Relaxed structures from a DFT study of Zn on Al's site near the interface of amorphous Al2O3 on amorphous InGaZn4O7

They can include metastable forms and reference structures, such as a clean host or a free molecule. Learned potentials proposed many of the starting structures, and made any amorphous part.

A periodic cell (Al51Ga11In11O155Zn45, charge +1), relaxed in r2SCAN:
273
Lattice="11 0 0 0 11 0 0 0 25.5228" pbc="T T T"
O 2.179 0.331 0.032
Al 3.622 1.351 0.072
Zn 3.631 4.377 0.127
Zn 0.576 1.39 0.163
O 5.58 3.939 0.207
Zn 2.384 6.833 0.158
O 8.545 7.772 0.199
Al 10.682 4.637 0.373
Zn 5.069 8.643 0.374
Ga 6.616 0.507 0.493
Zn 10.519 7.899 0.543
O 6.949 9.732 0.598
In 7.532 5.822 0.691
O 3.183 8.804 0.759
Zn 8.616 2.298 1.4
O 5.982 7.214 1.442
O 2.996 5.621 1.473
O 3.981 1.865 1.726
O 10.433 1.573 1.808
O 6.875 1.347 2.111
O 7.78 3.962 2.09
In 7.727 8.465 2.133
O 10.841 4.514 2.169
O 0.802 7.621 2.178
In 5.737 3.194 2.301
Zn 4.457 6.53 2.417
Zn 1.351 5.759 2.575
O 8.617 6.599 2.595
Zn 2.342 8.856 2.573
Zn 10.709 10.894 2.732
O 9.531 9.372 2.967
O 1.676 10.662 3.04
Ga 3.052 0.951 3.056
Zn 0.325 2.796 3.156
O 4.874 4.874 3.346
In 8.949 4.823 3.649
Zn 10.47 7.705 3.612
O 3.781 7.925 3.642
O 6.952 9.607 3.68
Zn 6.318 0.616 3.847
O 2.156 2.427 3.81
O 4.396 10.988 3.857
O 5.534 2.49 4.384
Zn 5.262 8.953 4.439
O 1.952 5.488 4.462
Ga 8.672 10.03 4.608
O 10.206 3.365 4.726
In 3.405 3.864 4.664
O 10.304 0.185 4.768
Zn 5.744 5.756 4.853
O 0.931 8.397 4.932
O 9.947 6.316 5.059
Zn 2.611 7.325 5.108
Zn 1.078 10.352 5.079
O 7.567 5.021 5.295
O 7.702 0.455 5.373
O 6.352 7.39 5.599
Zn 4.293 0.517 5.727
In 0.383 4.837 5.757
O 8.93 8.657 5.813
Zn 9.452 1.581 5.901
Ga 8.137 6.87 5.926
O 4.655 4.635 6.1
O 2.432 0.201 6.194
In 6.467 3.239 6.159
O 5.1 9.765 6.205
O 1.838 3.568 6.651
In 10.75 7.976 6.662
O 3.312 7.738 6.871
Zn 6.673 10.799 6.91
O 5.412 1.452 7.05
Zn 1.525 1.64 6.998
O 8.211 2.468 7.138
Zn 5.372 8.18 7.273
O 0.598 6.166 7.442
Zn 2.78 9.591 7.45
O 10.71 1.469 7.575
O 0.803 9.415 7.646
O 8.755 6.902 7.75
Zn 4.694 5.1 7.975
O 6.281 4.038 8.203
Zn 2.357 6.796 8.244
O 6.733 9.559 8.412
Zn 9.736 2.867 8.535
Ga 1.994 3.812 8.515
O 5.62 6.74 8.525
Zn 4.238 1.174 8.579
Zn 0.061 10.857 8.658
Zn 7.002 2.326 8.765
O 2.558 2.084 8.879
Zn 7.323 5.62 8.852
Zn 10.274 5.721 8.946
O 3.868 10.28 8.935
O 3.131 5.108 9.11
In 8.361 8.502 9.192
O 8.814 4.473 9.325
O 0.412 3.982 9.411
O 9.522 10.146 9.691
O 5.706 1.378 9.921
O 2.42 7.686 9.902
O 8.573 2.029 10.031
Zn 5.695 10.22 10.07
O 10.444 7.138 10.258
O 1.167 10.965 10.286
O 7.534 7.049 10.43
Zn 5.519 7.264 10.386
In 2.848 9.593 10.706
Ga 8.572 0.381 10.819
In 2.151 1.689 10.994
Ga 8.425 3.662 11.078
Ga 1.088 7.245 11.062
Zn 3.463 5.106 11.205
O 4.793 8.835 11.249
O 6.597 3.905 11.295
O 7.209 10.303 11.294
Ga 5.4 2.478 11.362
Zn 0.42 4.369 11.372
Zn 10.782 9.968 11.421
O 3.695 3.179 11.459
Zn 8.997 6.914 11.746
O 3.496 0.292 11.821
O 9.615 4.908 11.828
O 4.938 6.138 11.92
O 1.705 5.74 12.031
O 1.197 8.799 12.051
O 9.769 0.407 12.202
O 0.729 2.647 12.198
O 9.421 8.631 12.638
Zn 6.47 5.295 12.729
O 8.44 2.606 12.784
Zn 4.766 7.828 12.986
Zn 7.759 9.554 12.994
O 5.635 1.622 13.087
Ga 10.172 1.973 13.156
Al 4.146 0.509 13.419
O 8.004 6.204 13.582
Zn 0.037 8.535 13.692
Zn 9.639 5.188 13.784
O 3.017 7.492 13.838
Ga 7.107 2.439 14.029
Al 1.985 6.037 14
Zn 4.316 3.249 14.1
O 6.366 8.311 14.119
Zn 1.587 2.635 14.16
O 2.711 4.392 14.215
O 0.171 6.6 14.15
O 3.214 1.635 14.293
O 6.196 4.088 14.292
O 4.271 9.958 14.348
O 0.22 1.162 14.412
O 10.381 3.586 14.433
O 7.24 10.647 14.532
Al 2.922 8.856 14.932
O 1.284 9.549 14.893
Al 7.583 7.263 14.958
Al 5.859 9.773 15.265
Al 0.364 10.906 15.546
O 7.889 1.894 15.616
O 9.113 7.659 15.818
Al 8.181 0.175 15.894
O 1.744 5.975 15.913
O 9.712 10.296 15.903
Al 5.882 4.769 16.048
O 4.305 5.677 16.029
Al 0.082 6.639 15.986
O 4.662 3.267 16.121
Al 2.882 4.472 16.139
O 1.433 3.23 16.233
Al 10.675 3.626 16.152
O 6.731 6.41 16.216
O 5.437 0.185 16.53
O 10.106 5.284 16.581
O 3.256 8.319 16.567
O 6.639 8.997 16.714
O 7.469 4.165 16.918
Al 9.688 8.865 16.973
O 0.756 0.611 17.066
Al 4.874 1.813 17.103
O 0.286 8.08 17.05
Al 7.936 2.455 17.373
O 9.801 2.691 17.36
Al 1.639 2.02 17.545
Al 3.586 6.463 17.486
Al 8.603 5.342 17.574
O 7.868 0.292 17.686
O 3.288 1.602 17.748
Al 1.897 8.572 17.692
Al 6.464 7.476 17.787
O 3.009 4.734 17.943
Al 6.137 10.326 17.998
O 6.224 2.402 18.139
O 1.865 10.128 18.439
O 5.112 6.476 18.462
O 7.868 6.643 18.533
O 2.443 7.225 18.643
O 9.408 9.445 18.639
O 1.038 2.96 18.904
O 5.919 8.824 19.003
O 9.28 4.639 19.127
Al 10.191 3.083 19.214
O 5.302 0.247 19.31
Al 8.899 0.236 19.253
O 8.467 2.166 19.335
Al 2.491 4.168 19.54
Zn 3.507 0.988 19.556
Al 6.803 2.914 19.736
Al 1.072 10.309 19.999
O 10.558 0.367 20.115
O 6.69 4.661 20.068
O 1.136 5.32 20.108
Al 5.292 5.788 20.094
Al 9.976 8.58 20.071
O 3.587 2.873 20.228
Al 8.284 5.704 20.172
O 0.719 8.548 20.184
Al 1.953 7.034 20.339
O 9.439 7.025 20.488
Al 5.025 8.591 20.522
O 7.756 10.832 20.549
O 3.663 5.437 20.641
O 2.248 0.289 20.805
Al 6.107 0.333 20.91
O 3.311 8.286 20.939
O 10.581 2.971 21.024
O 6.021 2.122 21.092
O 5.883 7.113 21.155
Al 0.538 4.39 21.48
O 9.431 9.215 21.628
O 5.297 9.925 21.634
Al 10.829 1.3 21.807
Al 4.4 2.646 21.773
O 8.379 5.634 22.043
O 1.826 6.68 22.14
O 2.114 3.926 22.166
Al 9.035 7.389 22.201
Al 8.378 10.509 22.237
O 9.215 1.142 22.527
Al 3.291 5.345 22.51
Al 2.288 0.353 22.573
O 4.001 1.124 22.63
O 0.608 10.457 22.556
Al 2.973 8.089 22.72
O 4.745 4.077 22.811
O 6.793 0.365 22.932
O 1.151 1.752 23.032
O 10.741 4.93 22.991
O 7.612 7.972 23.023
O 4.211 6.859 23.142
Al 5.974 7.232 23.059
O 10.412 7.61 23.316
Al 5.019 10.573 23.344
O 7.562 3.423 23.388
Al 8.935 4.664 23.37
O 3.167 9.885 23.437
Al 7.88 1.694 23.529
Al 10.548 9.421 23.538
Al 0.76 6.442 23.644
Al 1.71 3.333 23.834
O 8.882 9.998 23.941
Al 6.048 4.242 24.01
O 5.711 8.895 24.086
O 2.365 5.193 24.188
O 6.532 5.908 24.209
O 1.897 7.935 24.187
Al 7.656 8.891 24.581
O 3.096 2.76 24.782
O 5.026 0.426 25.049
Al 2.08 9.585 25.035
O 0.456 3.244 25.161
O 9.065 4.763 25.16
O 0.262 9.557 25.23
O 7.97 1.5 25.256
O 0.353 6.196 25.44

A periodic cell (Al51Ga11In11O155Zn45, charge -1), relaxed in r2SCAN:
273
Lattice="11 0 0 0 11 0 0 0 25.5228" pbc="T T T"
Al 3.582 1.348 0.029
Zn 3.571 4.462 0.007
O 5.58 4.068 0.143
Zn 0.524 1.362 0.203
O 8.431 7.682 0.187
Al 10.632 4.561 0.363
Zn 4.993 8.669 0.381
Ga 6.616 0.504 0.513
Zn 2.176 7.043 0.477
In 7.439 5.753 0.612
Zn 10.387 7.72 0.628
O 6.913 9.726 0.649
O 3.123 8.893 0.77
Zn 8.583 2.306 1.448
O 2.965 5.597 1.44
O 5.95 7.169 1.421
O 3.945 1.872 1.69
O 10.38 1.536 1.825
O 6.844 1.369 2.135
O 7.73 3.997 2.076
In 7.682 8.403 2.139
O 10.798 4.423 2.162
O 0.887 7.505 2.212
In 5.677 3.2 2.273
Zn 4.413 6.51 2.395
Zn 1.346 5.606 2.604
O 8.749 6.62 2.596
Zn 2.341 8.893 2.599
Zn 10.688 10.807 2.659
O 9.503 9.329 2.946
Ga 3.038 0.952 3.036
O 1.646 10.678 3.027
Zn 0.288 2.715 3.192
O 4.84 4.867 3.33
In 8.946 4.816 3.639
Zn 10.454 7.66 3.579
O 3.77 7.91 3.631
O 6.927 9.57 3.665
O 2.139 2.414 3.803
O 4.369 10.98 3.83
Zn 6.282 0.609 3.855
O 5.463 2.509 4.379
Zn 5.25 8.929 4.445
O 1.944 5.433 4.478
Ga 8.643 10.014 4.583
O 10.268 0.172 4.733
O 10.185 3.346 4.729
In 3.416 3.815 4.687
Zn 5.727 5.734 4.834
O 0.899 8.389 4.896
O 9.946 6.279 5.087
Zn 2.572 7.296 5.074
Zn 1.024 10.35 5.076
O 7.661 0.436 5.342
O 7.553 5 5.266
O 6.346 7.366 5.569
Zn 4.261 0.482 5.717
In 0.37 4.8 5.775
O 8.916 8.637 5.786
Zn 9.432 1.565 5.888
Ga 8.124 6.855 5.915
O 4.643 4.647 6.104
O 2.398 0.183 6.178
In 6.446 3.224 6.17
O 5.081 9.747 6.199
In 10.737 7.949 6.636
O 1.84 3.543 6.656
O 3.261 7.711 6.831
Zn 6.652 10.793 6.901
O 5.382 1.447 7.021
Zn 1.526 1.617 7.03
O 8.201 2.454 7.127
Zn 5.336 8.146 7.243
O 0.588 6.145 7.443
Zn 2.767 9.566 7.427
O 10.706 1.46 7.577
O 0.773 9.404 7.615
O 8.746 6.899 7.736
Zn 4.693 5.109 7.983
O 6.264 4.031 8.201
Zn 2.349 6.784 8.23
O 6.77 9.624 8.431
Zn 9.716 2.857 8.521
Ga 1.994 3.812 8.517
O 5.609 6.753 8.528
Zn 4.245 1.159 8.569
Zn 0.05 10.842 8.65
Zn 7.006 2.335 8.77
Zn 7.314 5.621 8.846
O 2.574 2.093 8.882
Zn 10.263 5.714 8.947
O 3.853 10.275 8.902
O 3.126 5.106 9.12
In 8.357 8.511 9.16
O 8.81 4.466 9.317
O 0.409 3.977 9.403
O 9.519 10.146 9.703
O 5.7 1.391 9.915
O 2.418 7.689 9.877
O 8.574 2.037 10.044
Zn 5.713 10.231 10.074
O 10.446 7.142 10.242
O 1.181 10.975 10.259
O 7.539 7.071 10.421
Zn 5.527 7.281 10.381
In 2.858 9.6 10.679
Ga 8.571 0.385 10.832
In 2.159 1.697 10.985
Ga 1.091 7.255 11.043
Ga 8.435 3.672 11.082
Zn 3.471 5.121 11.213
O 4.788 8.845 11.24
O 6.613 3.921 11.303
Ga 5.424 2.489 11.358
Zn 0.412 4.385 11.362
Zn 10.796 9.991 11.402
O 7.186 10.37 11.351
O 3.719 3.194 11.491
Zn 8.995 6.949 11.733
O 3.513 0.309 11.79
O 9.609 4.935 11.82
O 4.958 6.139 11.922
O 1.699 5.752 12.02
O 1.203 8.811 12.017
O 9.799 0.435 12.183
O 0.741 2.663 12.167
O 9.412 8.66 12.625
Zn 6.503 5.325 12.74
O 8.448 2.62 12.819
Zn 4.779 7.836 12.972
Zn 7.755 9.582 13.017
O 5.646 1.643 13.093
Ga 10.188 1.996 13.143
Al 4.151 0.525 13.391
O 8.027 6.259 13.601
Zn 0.023 8.581 13.666
Zn 9.666 5.265 13.779
O 3.015 7.501 13.796
Zn 4.32 3.277 14.005
Al 1.986 6.056 13.997
Ga 7.121 2.445 14.074
O 6.369 8.319 14.113
Zn 1.59 2.655 14.152
O 2.72 4.416 14.19
O 0.196 6.663 14.164
O 3.218 1.651 14.262
O 6.223 4.107 14.286
O 4.258 9.965 14.296
O 0.22 1.216 14.407
O 10.454 3.671 14.372
O 7.226 10.655 14.571
O 1.277 9.595 14.797
Al 2.894 8.878 14.869
Al 7.619 7.327 14.985
Al 5.816 9.778 15.252
Al 0.38 10.948 15.53
O 7.81 1.911 15.707
Al 8.16 0.203 15.938
O 1.766 5.984 15.919
O 9.128 7.792 15.86
O 9.716 10.385 15.91
O 4.621 3.277 16.047
Al 5.901 4.775 16.028
O 4.349 5.698 15.986
Al 0.122 6.727 16.005
Al 10.709 3.738 16.095
Al 2.942 4.44 16.105
O 1.448 3.24 16.215
O 6.859 6.38 16.245
O 5.343 0.165 16.506
O 10.07 5.39 16.519
O 3.246 8.298 16.485
O 6.481 8.951 16.686
Al 4.819 1.803 17
O 7.398 4.149 16.968
O 0.375 8.204 17.032
Al 9.767 8.981 17.021
O 0.925 0.435 17.051
O 9.818 2.828 17.255
Al 3.544 6.495 17.394
Al 1.586 1.939 17.47
Al 7.887 2.493 17.521
Al 8.519 5.389 17.498
O 7.761 0.16 17.697
Al 2.005 8.647 17.697
O 3.275 1.707 17.766
Al 6.455 7.515 17.796
O 3.054 4.735 17.896
Al 6.112 10.332 17.981
O 6.096 2.373 18.13
O 5.037 6.624 18.416
O 7.844 6.672 18.551
O 2.396 7.191 18.607
O 9.524 9.555 18.665
O 2.603 9.932 18.673
O 1.052 2.893 18.87
O 6.055 8.863 19.044
Al 10.149 3.109 19.097
O 9.299 4.727 19.071
O 8.673 2.017 19.156
O 5.303 0.221 19.339
Al 8.9 0.238 19.278
Zn 3.409 0.696 19.375
Al 2.442 4.068 19.381
Al 5.666 3.059 19.689
O 6.319 4.632 19.988
Al 5.2 5.932 20.047
O 3.821 3.006 20.094
O 1.123 5.201 20.071
Al 8.54 5.972 20.081
O 10.441 0.184 20.333
Al 1.99 6.8 20.302
O 0.883 8.445 20.294
Al 10.243 9.092 20.252
Al 2.175 9.594 20.297
O 9.454 7.453 20.446
Al 5.155 8.711 20.54
O 3.559 5.624 20.622
O 7.799 10.79 20.657
Al 6.161 0.388 20.901
O 10.52 3.001 20.919
O 2.304 0.171 20.964
O 3.369 8.438 20.993
O 5.835 2.098 21.183
O 5.859 7.19 21.151
Al 0.579 4.282 21.453
Al 10.694 1.386 21.652
O 5.342 10.013 21.678
Al 4.181 2.632 21.869
O 8.556 5.729 21.901
O 9.705 9.356 21.96
O 2.216 3.757 22.064
O 1.852 6.669 22.138
Al 9.131 7.513 22.185
Al 8.415 10.535 22.375
Al 3.285 5.346 22.494
O 9.233 1.174 22.638
Al 2.25 0.316 22.725
O 3.879 1.157 22.819
O 4.686 4.095 22.807
Al 3.012 8.057 22.832
O 1.018 1.692 22.903
O 7.649 8.09 22.934
O 6.813 0.394 23.04
O 10.809 4.813 22.971
Al 6.014 7.273 23.014
O 4.25 6.822 23.142
O 7.568 3.478 23.308
Al 8.944 4.721 23.289
O 0.991 10.128 23.26
O 10.403 7.496 23.437
Al 5.043 10.58 23.39
O 3.359 9.775 23.503
Al 7.867 1.76 23.56
Al 0.825 6.372 23.702
Al 1.629 3.286 23.792
Al 10.504 9.328 23.752
Al 6.048 4.278 23.914
O 6.641 5.914 24.047
O 2.273 5.109 24.081
O 5.767 8.84 24.128
O 8.865 10.021 24.132
O 1.926 7.829 24.267
Al 7.611 8.879 24.612
O 3.022 2.778 24.787
Al 1.932 9.597 24.908
O 5.017 0.414 25.098
O 0.387 3.173 25.131
O 9.046 4.763 25.102
O 7.902 1.598 25.293
O 2.121 0.345 25.473
O 0.345 6.105 25.49
O 0.176 9.371 25.507

A periodic cell (Al51Ga11In11O155Zn45, charge -1), relaxed in r2SCAN:
273
Lattice="11 0 0 0 11 0 0 0 25.5228" pbc="T T T"
Al 3.596 1.333 0.017
Zn 3.568 4.413 0.026
Zn 0.556 1.379 0.173
O 5.551 3.982 0.171
O 8.464 7.704 0.172
Zn 4.989 8.637 0.344
Al 10.657 4.571 0.365
Zn 2.254 6.982 0.371
Ga 6.605 0.49 0.491
O 6.936 9.721 0.607
In 7.47 5.771 0.664
Zn 10.416 7.745 0.668
O 3.118 8.863 0.733
Zn 8.588 2.283 1.412
O 2.967 5.589 1.448
O 5.93 7.188 1.406
O 3.941 1.856 1.677
O 10.4 1.534 1.799
O 6.835 1.344 2.107
O 7.737 3.938 2.09
In 7.678 8.414 2.119
O 10.816 4.431 2.16
O 0.852 7.52 2.231
In 5.682 3.185 2.274
Zn 4.417 6.51 2.399
O 8.61 6.553 2.537
Zn 1.347 5.637 2.596
Zn 2.339 8.876 2.555
Zn 10.685 10.801 2.628
O 9.511 9.305 2.941
Ga 3.034 0.945 3.025
O 1.646 10.663 3.013
Zn 0.29 2.72 3.182
O 4.851 4.867 3.331
In 8.934 4.803 3.635
Zn 10.495 7.697 3.643
O 3.762 7.916 3.624
O 6.931 9.577 3.653
Zn 6.283 0.61 3.844
O 2.143 2.412 3.796
O 4.368 10.98 3.825
O 5.469 2.503 4.376
Zn 5.245 8.94 4.435
O 1.948 5.45 4.475
Ga 8.643 10.021 4.572
O 10.266 0.178 4.708
O 10.191 3.35 4.728
In 3.412 3.826 4.68
Zn 5.736 5.741 4.832
O 0.911 8.408 4.948
O 9.937 6.29 5.037
Zn 1.036 10.371 5.045
Zn 2.584 7.31 5.085
O 7.662 0.439 5.336
O 7.558 5.006 5.28
O 6.351 7.375 5.569
Zn 4.258 0.494 5.71
In 0.369 4.821 5.763
O 8.931 8.643 5.77
Zn 9.434 1.571 5.88
Ga 8.13 6.865 5.911
O 4.644 4.652 6.099
O 2.393 0.19 6.175
In 6.444 3.231 6.168
O 5.075 9.755 6.191
O 1.833 3.557 6.652
In 10.731 7.984 6.681
O 3.272 7.716 6.845
Zn 6.646 10.802 6.893
O 5.377 1.455 7.02
Zn 1.523 1.63 7.023
O 8.2 2.459 7.122
Zn 5.346 8.156 7.244
O 0.579 6.16 7.436
Zn 2.776 9.577 7.425
O 10.702 1.464 7.574
O 8.761 6.927 7.734
O 0.794 9.401 7.676
Zn 4.693 5.125 7.977
O 6.262 4.041 8.2
Zn 2.339 6.806 8.244
O 6.759 9.627 8.419
Zn 9.712 2.869 8.511
Ga 1.994 3.822 8.515
O 5.619 6.763 8.537
Zn 4.238 1.175 8.57
Zn 0.06 10.862 8.667
Zn 6.999 2.342 8.764
O 2.559 2.097 8.877
Zn 7.311 5.63 8.853
O 3.85 10.289 8.909
Zn 10.27 5.73 8.957
O 3.123 5.122 9.11
In 8.34 8.527 9.18
O 8.813 4.484 9.317
O 0.411 3.993 9.407
O 9.525 10.15 9.701
O 5.697 1.399 9.915
O 2.421 7.696 9.901
O 8.57 2.049 10.03
Zn 5.699 10.243 10.067
O 10.457 7.148 10.264
O 1.17 10.989 10.288
O 7.544 7.077 10.438
Zn 5.526 7.294 10.391
In 2.852 9.617 10.687
Ga 8.566 0.394 10.81
In 2.15 1.714 10.996
Ga 8.435 3.688 11.075
Ga 1.097 7.27 11.074
Zn 3.468 5.139 11.212
O 4.784 8.86 11.248
Ga 5.405 2.512 11.348
O 6.607 3.937 11.294
O 7.204 10.336 11.314
O 3.701 3.211 11.449
Zn 0.422 4.408 11.366
Zn 10.786 9.993 11.432
O 3.507 0.321 11.799
O 9.616 4.944 11.832
Zn 9.007 6.957 11.752
O 4.949 6.16 11.935
O 1.711 5.768 12.045
O 1.207 8.826 12.052
O 9.768 0.438 12.183
O 0.728 2.687 12.177
Zn 6.494 5.334 12.735
O 9.437 8.657 12.667
O 8.447 2.638 12.784
Zn 4.774 7.864 12.985
Zn 7.772 9.592 13.003
O 5.645 1.65 13.069
Ga 10.18 1.997 13.137
Al 4.155 0.543 13.396
O 8.024 6.246 13.605
Zn 0.061 8.589 13.715
Zn 9.674 5.249 13.794
O 3.023 7.534 13.841
Ga 7.111 2.46 14.022
Al 2.014 6.071 14.035
Zn 4.321 3.283 14.087
O 6.379 8.35 14.116
Zn 1.581 2.659 14.168
O 2.71 4.416 14.222
O 0.209 6.65 14.194
O 3.219 1.673 14.256
O 6.201 4.113 14.28
O 4.278 10 14.329
O 0.241 1.178 14.354
O 10.393 3.628 14.427
O 7.232 10.689 14.536
Al 2.924 8.909 14.928
O 1.297 9.62 14.892
Al 7.602 7.32 14.974
Al 5.85 9.811 15.262
O 7.884 1.921 15.617
Al 0.36 10.986 15.565
Al 8.178 0.199 15.904
O 9.117 7.702 15.883
O 9.703 10.319 15.87
Al 5.886 4.803 16.032
O 4.311 5.684 16.014
O 1.796 6.008 15.954
Al 0.15 6.692 16.035
O 4.669 3.278 16.11
Al 10.689 3.677 16.144
O 1.437 3.258 16.235
Al 2.914 4.447 16.158
O 6.734 6.449 16.205
O 5.431 0.219 16.534
O 3.308 8.361 16.542
O 10.134 5.345 16.58
O 6.613 9.022 16.702
O 7.47 4.223 16.884
Al 9.75 8.93 16.988
O 0.644 0.677 17.077
Al 4.864 1.842 17.128
O 0.36 8.166 17.061
Al 7.925 2.53 17.346
O 9.762 2.794 17.343
Al 1.6 2.003 17.535
Al 8.593 5.422 17.532
Al 3.563 6.441 17.471
O 7.87 0.287 17.695
O 3.269 1.638 17.743
Al 2.011 8.657 17.721
Al 6.434 7.501 17.77
O 3.035 4.709 17.953
Al 6.126 10.34 17.991
O 6.241 2.442 18.129
O 5.104 6.475 18.443
O 7.838 6.687 18.527
O 2.166 10.145 18.536
O 2.464 7.24 18.625
O 9.483 9.513 18.665
O 1.008 2.972 18.902
O 5.912 8.83 18.991
Al 10.173 3.184 19.149
O 9.263 4.726 19.094
Al 8.924 0.273 19.243
O 5.324 0.258 19.31
O 8.484 2.187 19.335
Zn 3.443 0.839 19.514
Al 2.504 4.13 19.541
Al 6.801 2.914 19.739
Al 1.141 10.32 19.901
O 6.691 4.662 20.065
O 1.141 5.364 20.058
Al 5.281 5.774 20.064
Al 8.257 5.768 20.149
Al 10.013 8.664 20.129
O 10.605 0.408 20.158
O 3.564 2.784 20.216
O 0.745 8.582 20.171
Al 1.972 7.06 20.319
O 9.372 7.135 20.488
Al 5.029 8.582 20.509
O 3.67 5.391 20.627
O 7.827 10.807 20.572
O 2.19 0.212 20.918
Al 6.154 0.304 20.886
O 10.493 3.133 20.973
O 3.336 8.249 20.958
O 6.046 2.094 21.099
O 5.895 7.094 21.124
Al 0.522 4.504 21.45
O 5.358 9.902 21.622
Al 10.769 1.523 21.672
Al 4.39 2.578 21.742
O 9.62 9.284 21.747
O 8.421 5.641 22.016
O 2.065 3.906 22.091
O 1.813 6.663 22.127
Al 9.072 7.384 22.227
Al 8.443 10.499 22.28
O 9.26 1.153 22.539
Al 3.275 5.307 22.476
Al 2.293 0.282 22.654
O 3.997 1.087 22.66
Al 2.995 8.053 22.748
O 4.718 4.022 22.787
O 6.837 0.339 22.946
O 1.077 1.702 22.91
O 10.739 4.915 23.007
Al 5.993 7.216 23.016
O 7.626 8.022 22.953
O 4.231 6.798 23.124
O 0.96 10.158 23.226
Al 5.045 10.53 23.333
O 7.56 3.411 23.358
Al 8.923 4.67 23.365
O 10.394 7.531 23.404
Al 7.892 1.689 23.53
O 3.338 9.784 23.45
Al 0.809 6.393 23.7
Al 10.524 9.317 23.746
Al 1.657 3.299 23.759
Al 6.031 4.226 23.961
O 8.88 9.991 24.015
O 2.307 5.136 24.129
O 6.584 5.877 24.125
O 5.754 8.835 24.101
O 1.913 7.854 24.223
Al 7.618 8.869 24.581
O 3.046 2.741 24.731
Al 1.931 9.601 24.877
O 5.027 0.414 25.041
O 0.408 3.192 25.104
O 9.041 4.725 25.16
O 7.952 1.506 25.259
O 2.137 0.33 25.476
O 0.344 6.13 25.49
O 0.175 9.387 25.492
